Relaxed structures: Cmcm HfGe2(010) on Im-3m Mo(110)

3 cells of HfGe2(010) on 6 of Mo(110), with [101] along [1-1-1]; the film is strained by +2.7% and −3.3% in the plane and +0.5% along its normal. The learned potential PET-MAD placed the film on the substrate, for up to three pairs of terminations. DFT then relaxed up to 6 Å on each side of the interface, with the rest of the substrate held and the rest of the film rigid, and the same atoms of each slab alone.

The interface (24 Ge, 12 Hf and 36 Mo atoms), relaxed in r2SCAN+rVV10:
72
Lattice="5.4539 0 0 -2.727 7.713 0 0 0 40.32" pbc="T T F"
Mo 0.908 1.288 7.133
Mo 3.635 1.288 7.133
Mo -0.001 3.859 7.133
Mo 2.726 3.859 7.133
Mo -0.91 6.43 7.133
Mo 1.817 6.43 7.133
Mo 0 0 9.253
Mo 2.727 0 9.253
Mo -0.909 2.571 9.253
Mo 1.818 2.571 9.253
Mo -1.818 5.142 9.253
Mo 0.909 5.142 9.253
Mo 0.909 1.286 11.479
Mo 3.636 1.286 11.479
Mo 0 3.857 11.479
Mo 2.727 3.857 11.479
Mo -0.909 6.428 11.479
Mo 1.818 6.428 11.479
Mo 0 0 13.704
Mo 2.727 0 13.699
Mo -0.907 2.575 13.705
Mo 1.817 2.568 13.71
Mo 0.91 5.145 13.71
Mo 3.634 5.138 13.705
Mo 0.922 1.28 15.926
Mo 3.655 1.283 15.921
Mo 2.705 3.844 15.93
Mo 0.022 3.87 15.93
Mo -0.927 6.43 15.921
Mo 1.805 6.434 15.926
Mo -0.841 2.57 18.029
Mo 3.568 5.144 18.03
Mo 2.727 0 18.092
Mo 0 0 18.186
Mo 1.9 2.591 18.208
Mo 0.827 5.122 18.208
Ge 3.829 1.294 20.099
Ge -1.103 6.421 20.099
Hf 1.119 1.265 20.629
Hf 1.608 6.45 20.629
Hf 4.09 3.857 20.67
Ge 1.363 3.857 21.069
Ge 0 0.001 22.772
Ge 2.776 2.492 22.78
Ge -0.05 5.223 22.78
Hf 0.044 2.601 23.607
Hf 2.682 5.114 23.607
Hf 2.727 0.001 23.663
Ge 1.362 1.285 25.769
Ge 4.091 1.287 25.766
Ge 1.364 3.858 25.766
Ge 4.089 3.856 25.769
Ge -1.363 6.429 25.766
Ge 1.362 6.427 25.769
Hf 2.723 2.57 27.923
Hf -0.004 5.141 27.923
Hf 2.723 7.712 27.923
Ge -0.004 2.57 28.641
Ge 2.723 5.141 28.641
Ge -0.004 7.712 28.641
Ge 1.362 1.289 30.508
Ge -1.365 3.86 30.508
Ge 1.362 6.431 30.508
Hf 4.089 1.289 30.919
Hf 1.362 3.86 30.919
Hf -1.365 6.431 30.919
Ge -0.004 2.568 33.201
Ge 2.728 2.57 33.212
Ge 0.001 5.141 33.212
Ge 2.723 5.139 33.201
Ge -2.726 7.712 33.212
Ge -0.003 7.71 33.201

The strained slab of Cmcm HfGe2(010) alone (24 Ge and 12 Hf atoms), relaxed in r2SCAN+rVV10:
36
Lattice="5.4539 0 0 -2.727 7.713 0 0 0 25.6" pbc="T T F"
Ge 4.099 1.285 6.321
Ge 1.372 3.855 6.328
Ge -1.355 6.426 6.322
Hf 1.372 1.284 6.511
Hf -1.355 3.856 6.512
Hf 1.372 6.427 6.511
Ge 0.003 0.004 8.573
Ge 2.73 2.575 8.574
Ge 0.002 5.147 8.574
Hf 2.729 0.004 9.429
Hf 0.003 2.575 9.428
Hf 2.729 5.146 9.428
Ge 1.365 1.289 11.57
Ge 4.094 1.291 11.567
Ge -1.362 3.86 11.57
Ge 1.367 3.862 11.567
Ge -1.36 6.433 11.567
Ge 1.365 6.431 11.57
Hf -0.001 0.003 13.724
Hf 2.726 2.574 13.724
Hf -0.001 5.145 13.724
Ge 2.726 0.002 14.442
Ge -0.001 2.573 14.442
Ge 2.726 5.144 14.442
Ge 1.365 1.293 16.309
Ge -1.362 3.864 16.309
Ge 1.365 6.435 16.309
Hf 4.092 1.293 16.72
Hf 1.365 3.864 16.72
Hf -1.362 6.435 16.72
Ge 0.004 0.003 19.014
Ge 2.726 0.001 19.002
Ge -0.001 2.572 19.002
Ge 2.731 2.574 19.014
Ge 0.004 5.145 19.014
Ge 2.726 5.143 19.002

The interface (24 Ge, 12 Hf and 36 Mo atoms), relaxed in r2SCAN+rVV10:
72
Lattice="5.4539 0 0 -2.727 7.713 0 0 0 40.32" pbc="T T F"
Mo 0.908 1.288 7.337
Mo 3.635 1.288 7.337
Mo -0.001 3.859 7.337
Mo 2.726 3.859 7.337
Mo -0.91 6.43 7.337
Mo 1.817 6.43 7.337
Mo 0 0 9.457
Mo 2.727 0 9.457
Mo -0.909 2.571 9.457
Mo 1.818 2.571 9.457
Mo -1.818 5.142 9.457
Mo 0.909 5.142 9.457
Mo 0.909 1.286 11.683
Mo 3.636 1.286 11.683
Mo 0 3.857 11.683
Mo 2.727 3.857 11.683
Mo -0.909 6.428 11.683
Mo 1.818 6.428 11.683
Mo -0.001 0.003 13.905
Mo 1.809 2.578 13.916
Mo 4.539 2.575 13.905
Mo -1.809 5.134 13.917
Mo 0.915 5.138 13.905
Mo 0 7.71 13.904
Mo 0.905 1.291 16.104
Mo 3.624 1.306 16.109
Mo -0.906 6.421 16.103
Mo 1.83 6.405 16.108
Mo 0 3.855 16.178
Mo 2.727 3.856 16.157
Mo 2.756 0.015 18.255
Mo 4.544 2.546 18.3
Mo 0.91 5.166 18.299
Mo 2.697 7.695 18.256
Mo 1.775 2.537 18.429
Mo -1.775 5.173 18.426
Ge 0.116 1.28 20.544
Ge 0.007 3.853 20.474
Ge 2.733 3.854 20.522
Ge -0.105 6.427 20.543
Ge 2.767 1.286 20.592
Ge 2.7 6.421 20.594
Hf 4.126 2.555 22.699
Hf 1.341 5.151 22.7
Hf -1.356 7.709 22.776
Ge 1.388 2.576 23.443
Ge -1.375 5.129 23.444
Ge 1.37 7.71 23.448
Ge 0.006 1.283 25.21
Ge 2.733 3.854 25.21
Ge 0.006 6.425 25.21
Hf 2.734 1.284 25.931
Hf 0.007 3.854 25.931
Hf 2.734 6.426 25.931
Ge 1.367 0 28.087
Ge 1.369 2.569 28.085
Ge 4.094 2.571 28.087
Ge -1.358 5.14 28.085
Ge 1.367 5.142 28.087
Ge 1.369 7.711 28.085
Hf 0.003 1.282 30.225
Hf 2.73 3.853 30.225
Hf 0.003 6.424 30.225
Ge 2.729 1.284 30.95
Ge 0.002 3.855 30.95
Ge 2.729 6.426 30.95
Hf 1.366 2.567 32.927
Hf -1.361 5.138 32.927
Hf 1.366 7.709 32.927
Ge 4.097 2.566 33.068
Ge 1.37 5.137 33.068
Ge -1.357 7.708 33.068

The strained slab of Cmcm HfGe2(010) alone (24 Ge and 12 Hf atoms), relaxed in r2SCAN+rVV10:
36
Lattice="5.4539 0 0 -2.727 7.713 0 0 0 25.6" pbc="T T F"
Ge 0.004 1.28 6.473
Ge 2.732 1.28 6.527
Ge 0.005 3.851 6.527
Ge 2.731 3.851 6.473
Ge 0.004 6.422 6.473
Ge 2.732 6.422 6.527
Hf 4.095 2.565 8.789
Hf 1.368 5.136 8.789
Hf -1.359 7.707 8.789
Ge 1.368 2.565 9.299
Ge -1.359 5.136 9.299
Ge 1.368 7.707 9.299
Ge 0.005 1.28 11.156
Ge 2.732 3.851 11.156
Ge 0.005 6.422 11.156
Hf 2.733 1.281 11.877
Hf 0.006 3.852 11.877
Hf 2.733 6.423 11.877
Ge 1.368 2.566 14.03
Ge 4.093 2.568 14.033
Ge -1.359 5.137 14.03
Ge 1.366 5.139 14.033
Ge -1.361 7.71 14.033
Ge 1.368 7.708 14.03
Hf 0.002 1.28 16.17
Hf 2.729 3.851 16.17
Hf 0.002 6.422 16.17
Ge 2.728 1.281 16.896
Ge 0.001 3.852 16.896
Ge 2.728 6.423 16.896
Hf 1.365 2.564 18.873
Hf -1.362 5.135 18.873
Hf 1.365 7.706 18.873
Ge 4.096 2.564 19.014
Ge 1.369 5.135 19.014
Ge -1.358 7.706 19.014
